Relaxed point defects in LuB3C3 (P-62m)

Each is one defect in a periodic cell, named by the atoms that it adds and removes. Nearby atoms may have rearranged, and its site needn't be the most stable one. Unless it was free, the lattice is the bulk crystal's, which may come from another functional.

Lu in place of one C atom (B36C35Lu13, charge +1), loosely relaxed in r2SCAN:
84
Lattice="9.4346 0 -3.9656 -4.7173 8.1706 -3.9656 4.7173 8.1706 3.9656" pbc="T T T"
B 1.64 8.182 -6.063
B 6.192 8.259 -6.1
B 6.264 5.446 -5.978
C 5.522 6.845 -5.988
B 3.908 6.788 -5.918
C 5.473 9.574 -5.882
B 6.235 10.898 -5.903
C 3.163 8.193 -5.845
B 3.892 9.613 -5.813
Lu 9.136 0.225 -3.96
Lu 4.809 8.149 -3.961
Lu 9.322 8.063 -4.013
Lu 0.351 8.299 -3.981
Lu 2.375 4.092 -3.947
Lu 7.058 4.136 -3.935
Lu -2.373 6.846 -3.905
Lu 7.058 12.281 -3.924
B -0.58 6.58 -2.341
C 5.51 1.371 -2.1
C -1.573 5.425 -2.079
B 11.036 8.179 -2.059
C 10.201 9.519 -2.051
C 5.527 15.005 -2.071
B 3.921 1.412 -1.976
B 1.557 2.695 -1.963
B 6.271 2.706 -1.976
C 0.813 4.092 -1.96
B 8.691 4.107 -1.955
C 10.228 4.115 -1.951
B 6.267 5.498 -1.954
C 7.852 5.453 -1.965
B 10.979 5.506 -1.968
C 0.85 6.844 -1.957
B 3.923 6.776 -1.969
C 5.507 6.829 -1.97
B 8.625 6.778 -1.989
C 10.203 6.836 -2.012
C 3.19 8.178 -1.956
B 6.343 8.18 -1.974
C 7.875 8.179 -2.022
C 5.501 9.529 -1.964
B 3.928 9.57 -1.985
B 8.625 9.578 -2.033
B -0.713 9.749 -1.985
C -1.611 10.92 -1.953
B 1.542 10.857 -2.036
C 3.133 10.9 -2.037
B 6.27 10.861 -1.952
C 7.854 10.914 -1.968
C 0.787 12.24 -1.988
B 8.695 12.257 -1.959
C 7.874 13.615 -1.964
B 6.281 13.673 -1.969
C 3.144 2.743 -1.939
C 7.85 2.769 -1.931
B -0.724 4.069 -1.945
B 3.984 4.088 -1.946
C 5.523 4.099 -1.943
C 3.154 5.44 -1.945
B 1.586 5.476 -1.943
B 1.666 8.162 -1.889
C 0.78 9.495 -1.905
B 10.965 10.84 -1.884
C 10.233 12.243 -1.933
B -0.747 12.281 -1.943
B 3.977 12.257 -1.931
C 5.519 12.268 -1.934
B 1.538 13.621 -1.899
B 3.958 14.963 -1.911
C 3.128 13.599 -1.841
Lu 2.361 4.081 0.027
Lu 7.102 4.165 0.017
Lu 4.777 8.131 0.021
Lu 9.371 8.181 -0.014
Lu 2.336 11.915 0.04
C 3.148 8.185 1.88
C 5.483 9.548 1.941
B 3.904 9.589 1.905
C 3.128 5.446 2.022
B 3.898 6.781 2.01
C 5.479 6.835 2.114
B 6.305 8.222 2.067
C 7.895 8.181 2.064
C 3.133 10.908 2.108

Lu in place of one C atom (B36C35Lu13, charge +3, atomic moments summing to 1.2 μB), loosely relaxed in r2SCAN:
84
Lattice="9.4346 0 -3.9656 -4.7173 8.1706 -3.9656 4.7173 8.1706 3.9656" pbc="T T T"
B 1.636 8.186 -6.073
B 6.251 5.439 -5.975
C 5.507 6.84 -6.015
B 6.175 8.234 -6.05
B 3.892 6.789 -5.932
C 5.484 9.559 -5.876
B 6.245 10.892 -5.916
C 3.159 8.192 -5.847
B 3.889 9.606 -5.81
Lu 9.099 0.249 -3.973
Lu 2.375 4.07 -3.961
Lu 9.318 8.114 -3.982
Lu 0.397 8.306 -3.992
Lu 7.075 4.135 -3.917
Lu -2.358 6.842 -3.92
Lu 4.773 8.14 -3.93
Lu 7.06 12.299 -3.937
B -0.602 6.576 -2.2
C 5.512 1.37 -2.094
C -1.585 5.412 -2.086
B 11.037 8.178 -2.057
B 1.554 10.868 -2.052
C 5.518 15.007 -2.081
B 3.925 1.416 -1.965
B 1.56 2.691 -1.977
C 3.145 2.741 -1.955
B 6.274 2.705 -1.968
C 0.809 4.089 -1.967
B 3.987 4.085 -1.964
B 8.703 4.103 -1.957
C 10.239 4.107 -1.976
C 3.145 5.435 -1.97
B 1.578 5.469 -1.962
B 6.266 5.497 -1.95
C 7.857 5.45 -1.961
B 10.982 5.507 -1.993
B 3.916 6.764 -1.972
C 5.503 6.824 -1.972
B 8.624 6.775 -1.991
C 10.205 6.837 -2.019
C 3.184 8.174 -1.96
B 6.34 8.181 -1.97
C 7.871 8.182 -2.02
C 5.498 9.527 -1.96
C 10.201 9.522 -2.046
B 3.925 9.573 -1.979
B 8.617 9.588 -2.034
B -0.66 9.809 -1.994
C -1.603 10.928 -1.956
C 3.136 10.901 -2.042
B 6.264 10.861 -1.975
C 7.85 10.92 -1.995
C 0.796 12.247 -2.001
B -0.739 12.295 -1.96
C 5.517 12.267 -1.953
B 8.691 12.26 -1.967
C 7.865 13.617 -1.967
B 6.273 13.67 -1.977
C 7.856 2.763 -1.93
B -0.723 4.059 -1.949
C 5.524 4.096 -1.938
C 0.837 6.847 -1.936
B 1.669 8.166 -1.872
C 0.8 9.5 -1.898
B 10.963 10.839 -1.862
C 10.23 12.244 -1.913
B 3.98 12.257 -1.925
B 1.536 13.621 -1.88
B 3.961 14.96 -1.918
C 3.135 13.595 -1.803
Lu 2.375 4.08 0.006
Lu 7.12 4.17 0.012
Lu 4.759 8.11 0.011
Lu 9.366 8.203 -0.027
Lu 2.341 11.86 0.04
C 3.146 8.186 1.878
C 5.484 9.543 1.923
B 3.903 9.589 1.89
C 3.132 5.45 1.999
B 3.897 6.785 2.015
C 5.478 6.84 2.149
B 6.306 8.224 2.066
C 7.899 8.188 2.106
C 3.131 10.901 2.12

Lu in place of one C atom (B36C35Lu13, charge +5), loosely relaxed in r2SCAN:
84
Lattice="9.4346 0 -3.9656 -4.7173 8.1706 -3.9656 4.7173 8.1706 3.9656" pbc="T T T"
B 1.638 8.188 -6.087
B 6.248 5.432 -5.98
C 5.508 6.843 -6.034
B 6.158 8.221 -6.002
B 3.886 6.792 -5.934
C 5.5 9.549 -5.87
B 6.255 10.895 -5.922
C 3.158 8.193 -5.829
B 3.887 9.604 -5.795
Lu 9.034 0.274 -3.976
Lu 9.295 8.157 -3.97
Lu 0.453 8.358 -4.002
Lu 7.081 4.132 -3.906
Lu -2.335 6.85 -3.944
Lu 4.759 8.131 -3.895
Lu 7.066 12.316 -3.948
C 5.517 1.369 -2.101
C -1.587 5.393 -2.096
B -0.6 6.527 -2.091
B 11.034 8.179 -2.066
C 10.199 9.525 -2.058
B 1.56 10.877 -2.076
C 3.137 10.901 -2.06
C 5.512 15.01 -2.089
B 3.93 1.417 -1.962
B 1.566 2.683 -1.996
C 3.147 2.737 -1.985
B 6.278 2.705 -1.963
C 0.809 4.078 -1.969
B 3.991 4.081 -1.991
B 8.712 4.103 -1.967
C 10.247 4.102 -1.998
C 3.137 5.427 -2.004
C 7.86 5.448 -1.974
B 1.574 5.455 -1.979
B 6.263 5.497 -1.952
B 10.984 5.512 -2.019
B 3.908 6.751 -1.969
C 5.496 6.821 -1.952
B 8.621 6.774 -2.001
C 10.204 6.839 -2.031
C 3.172 8.17 -1.964
C 7.864 8.186 -2.024
B 3.921 9.575 -1.97
B 8.609 9.599 -2.039
B -0.636 9.843 -1.999
C -1.596 10.937 -1.951
B 6.258 10.863 -1.996
C 7.847 10.928 -2.02
B -0.733 12.307 -1.977
C 0.803 12.256 -2.023
C 5.516 12.27 -1.977
B 8.69 12.266 -1.977
C 7.862 13.623 -1.97
B 6.271 13.67 -1.987
C 7.862 2.76 -1.928
B -0.72 4.041 -1.947
C 5.527 4.094 -1.94
C 0.822 6.841 -1.915
B 6.335 8.185 -1.946
C 0.808 9.505 -1.884
C 5.493 9.527 -1.938
C 10.232 12.248 -1.901
B 3.983 12.257 -1.928
B 1.534 13.618 -1.853
B 3.972 14.956 -1.909
B 1.667 8.169 -1.846
B 10.962 10.835 -1.846
C 3.142 13.592 -1.765
Lu 2.386 4.075 -0.013
Lu 7.139 4.192 0.006
Lu 4.736 8.084 0.011
Lu 9.35 8.213 -0.042
Lu 2.355 11.794 0.038
Lu 7.084 12.226 -0.016
C 3.142 8.186 1.881
C 5.486 9.534 1.901
B 3.902 9.586 1.875
C 3.135 5.455 1.97
B 3.895 6.788 2.031
B 6.306 8.231 2.078
C 3.13 10.888 2.14
C 5.471 6.849 2.218
C 7.907 8.197 2.168

Lu in place of one C atom (B36C35Lu13, charge +2, atomic moments summing to 0.6 μB), relaxed in r2SCAN:
84
Lattice="9.4346 0 -3.9656 -4.7173 8.1706 -3.9656 4.7173 8.1706 3.9656" pbc="T T T"
B 1.638 8.185 -6.068
B 6.263 5.443 -5.998
C 5.514 6.842 -6.012
B 6.178 8.241 -6.042
B 3.899 6.788 -5.926
C 5.477 9.564 -5.886
B 6.242 10.893 -5.915
C 3.16 8.193 -5.845
B 3.886 9.611 -5.821
Lu 9.085 0.233 -3.971
Lu 2.379 4.082 -3.952
Lu 9.32 8.072 -4.003
Lu 0.386 8.293 -3.988
Lu 7.054 4.143 -3.935
Lu -2.349 6.887 -3.916
Lu 4.767 8.146 -3.933
Lu 7.071 12.273 -3.927
B -0.592 6.572 -2.299
C 5.512 1.372 -2.097
C -1.58 5.421 -2.084
B 11.034 8.176 -2.057
C 10.199 9.517 -2.053
C 5.521 15.009 -2.081
B 3.925 1.417 -1.963
B 1.559 2.692 -1.962
B 6.272 2.706 -1.972
C 0.812 4.091 -1.954
B 3.987 4.088 -1.952
B 8.698 4.105 -1.958
C 10.236 4.108 -1.96
C 3.149 5.438 -1.953
C 7.854 5.448 -1.962
B 1.581 5.473 -1.952
B 6.267 5.498 -1.952
B 10.982 5.506 -1.973
C 0.843 6.846 -1.958
B 3.92 6.769 -1.971
C 5.504 6.827 -1.98
B 8.624 6.775 -1.988
C 10.202 6.835 -2.014
C 3.186 8.176 -1.954
B 6.343 8.179 -1.979
C 7.874 8.179 -2.023
C 5.498 9.527 -1.965
B 3.924 9.573 -1.981
B 8.62 9.581 -2.038
B -0.683 9.78 -1.994
C -1.606 10.923 -1.961
B 1.547 10.863 -2.035
C 3.135 10.903 -2.039
B 6.268 10.859 -1.956
C 7.853 10.916 -1.972
C 0.793 12.244 -1.977
B 8.697 12.256 -1.962
C 7.87 13.616 -1.963
B 6.277 13.673 -1.973
C 3.145 2.746 -1.94
C 7.852 2.767 -1.935
B -0.723 4.063 -1.946
C 5.525 4.1 -1.936
B 1.666 8.161 -1.888
C 0.788 9.495 -1.902
B 10.962 10.837 -1.883
C 10.234 12.241 -1.938
B -0.739 12.286 -1.945
B 3.981 12.258 -1.93
C 5.522 12.268 -1.937
B 1.542 13.624 -1.875
B 3.961 14.957 -1.907
C 3.134 13.601 -1.828
Lu 2.373 4.087 0.02
Lu 7.105 4.176 0.022
Lu 4.767 8.108 0.011
Lu 9.361 8.198 -0.024
Lu 2.346 11.89 0.039
C 3.146 8.183 1.872
C 5.483 9.544 1.928
B 3.901 9.589 1.895
C 3.131 5.448 2.022
B 3.9 6.782 2.01
C 5.482 6.844 2.138
B 6.308 8.222 2.058
C 7.901 8.192 2.11
C 3.131 10.904 2.113

Lu in place of one C atom (B36C35Lu13, charge +4, atomic moments summing to 0.6 μB), loosely relaxed in r2SCAN:
84
Lattice="9.4346 0 -3.9656 -4.7173 8.1706 -3.9656 4.7173 8.1706 3.9656" pbc="T T T"
B 1.634 8.187 -6.063
B 6.257 5.433 -5.976
C 5.509 6.842 -6.024
B 6.166 8.221 -5.983
B 3.89 6.791 -5.939
C 5.497 9.548 -5.886
B 6.255 10.893 -5.93
C 3.159 8.192 -5.844
B 3.888 9.602 -5.814
Lu 9.028 0.267 -3.985
Lu 9.303 8.114 -3.979
Lu 0.405 8.309 -3.983
Lu 7.076 4.139 -3.909
Lu -2.365 6.849 -3.934
Lu 4.733 8.142 -3.897
Lu 7.073 12.303 -3.946
B -0.604 6.561 -2.192
C 5.515 1.371 -2.083
C -1.587 5.409 -2.08
B 11.034 8.177 -2.057
B 1.557 10.874 -2.056
C 5.516 15.011 -2.075
B 3.929 1.419 -1.952
B 1.564 2.689 -1.993
C 3.145 2.741 -1.978
B 6.277 2.704 -1.963
C 0.809 4.087 -1.968
B 3.991 4.083 -1.984
B 8.709 4.101 -1.96
C 10.246 4.101 -1.995
C 3.141 5.432 -1.99
C 7.86 5.447 -1.956
B 1.575 5.467 -1.975
B 10.985 5.508 -2.009
B 3.912 6.756 -1.97
C 5.501 6.821 -1.977
B 8.624 6.772 -1.985
C 10.205 6.836 -2.016
B 6.341 8.181 -1.968
C 7.871 8.181 -2.013
C 5.497 9.526 -1.955
C 10.201 9.522 -2.04
B 3.923 9.576 -1.966
B 8.616 9.59 -2.032
B -0.641 9.831 -1.988
C -1.597 10.934 -1.967
C 3.137 10.903 -2.047
B 6.264 10.861 -1.99
C 7.85 10.922 -2.009
B -0.733 12.301 -1.974
C 0.8 12.253 -2.003
C 5.519 12.27 -1.971
B 8.695 12.26 -1.977
C 7.866 13.621 -1.978
B 6.274 13.671 -1.989
C 7.861 2.76 -1.934
B -0.721 4.053 -1.944
C 5.526 4.095 -1.933
B 6.266 5.496 -1.946
C 0.831 6.848 -1.936
B 1.668 8.164 -1.859
C 3.181 8.172 -1.946
C 0.807 9.502 -1.882
C 10.233 12.243 -1.91
B 3.983 12.259 -1.93
B 1.54 13.619 -1.864
B 3.97 14.953 -1.897
B 10.964 10.836 -1.847
C 3.137 13.597 -1.797
Lu 2.383 4.086 -0.011
Lu 7.124 4.172 0.013
Lu 4.749 8.089 0.003
Lu 9.358 8.212 -0.026
Lu 2.355 11.832 0.045
Lu 7.088 12.243 -0.013
C 3.143 8.187 1.866
C 5.486 9.54 1.898
B 3.903 9.588 1.87
C 3.135 5.455 1.979
B 3.897 6.787 2.013
B 6.307 8.229 2.059
C 3.134 10.895 2.136
C 5.474 6.85 2.184
C 7.901 8.2 2.157

B in place of one C atom (B37C35Lu12, charge -1), loosely relaxed in r2SCAN:
84
Lattice="9.4346 0 -3.9656 -4.7173 8.1706 -3.9656 4.7173 8.1706 3.9656" pbc="T T T"
B 6.26 5.485 -5.95
B 3.877 6.755 -5.958
C 5.448 6.802 -5.968
C 3.146 8.172 -5.951
B 6.255 8.169 -5.963
C 5.45 9.539 -5.977
B 3.88 9.586 -5.959
B 6.261 10.855 -5.965
B 1.607 8.17 -5.92
Lu 7.064 4.08 -3.969
Lu -4.702 8.168 -3.957
Lu 4.75 8.175 -3.997
Lu 7.075 12.257 -3.986
Lu -0.043 8.174 -3.904
C 5.489 1.348 -1.968
B 3.909 1.398 -1.982
B 1.554 2.675 -1.992
C 3.139 2.736 -1.991
B 6.256 2.686 -1.967
C 7.835 2.75 -1.969
B -0.735 4.058 -1.978
C 0.81 4.076 -1.998
B 3.984 4.081 -1.994
C 5.52 4.089 -1.974
B 8.691 4.09 -1.986
C 10.234 4.091 -2.003
C -1.577 5.4 -1.976
C 3.152 5.426 -2.011
C 7.853 5.437 -1.982
B 1.574 5.475 -1.997
B 6.27 5.489 -1.981
B 10.981 5.495 -1.991
B -0.77 6.704 -1.95
C 0.811 6.801 -1.957
B 3.92 6.766 -2.005
C 5.502 6.826 -1.989
B 8.628 6.773 -1.97
C 10.21 6.828 -1.971
B 1.636 8.17 -1.981
C 3.175 8.171 -2.006
B 6.348 8.171 -1.984
C 7.886 8.173 -1.951
B 11.052 8.171 -1.987
C 0.812 9.543 -1.985
C 5.502 9.517 -1.994
C 10.211 9.517 -1.965
B -0.768 9.635 -1.966
B 3.919 9.572 -1.998
B 8.628 9.569 -1.97
B 10.981 10.847 -1.974
C -1.575 10.943 -1.992
B 1.575 10.866 -1.98
C 3.154 10.915 -1.97
B 6.269 10.851 -1.998
C 7.853 10.907 -1.994
B -0.734 12.282 -1.991
C 0.81 12.267 -1.982
B 3.983 12.259 -1.976
C 5.519 12.254 -2.003
B 8.69 12.252 -1.995
C 10.233 12.253 -1.984
C 3.138 13.606 -1.969
C 7.834 13.593 -1.991
B 1.553 13.665 -1.978
B 6.255 13.654 -1.989
B 3.907 14.941 -1.973
C 5.488 14.993 -1.964
B -1.586 8.173 -1.943
Lu 2.367 4.091 -0.009
Lu 7.085 4.098 0.006
Lu -0.011 8.186 -0.035
Lu 4.726 8.175 -0.014
Lu 9.455 8.165 0.013
Lu 2.361 12.26 0.012
Lu 7.074 12.251 -0.011
C 3.135 5.449 1.97
B 3.91 6.777 1.97
C 5.496 6.829 1.971
C 3.162 8.172 1.963
B 6.343 8.169 1.972
C 7.883 8.171 1.967
C 5.498 9.513 1.97
B 3.912 9.564 1.976
C 3.136 10.894 1.994
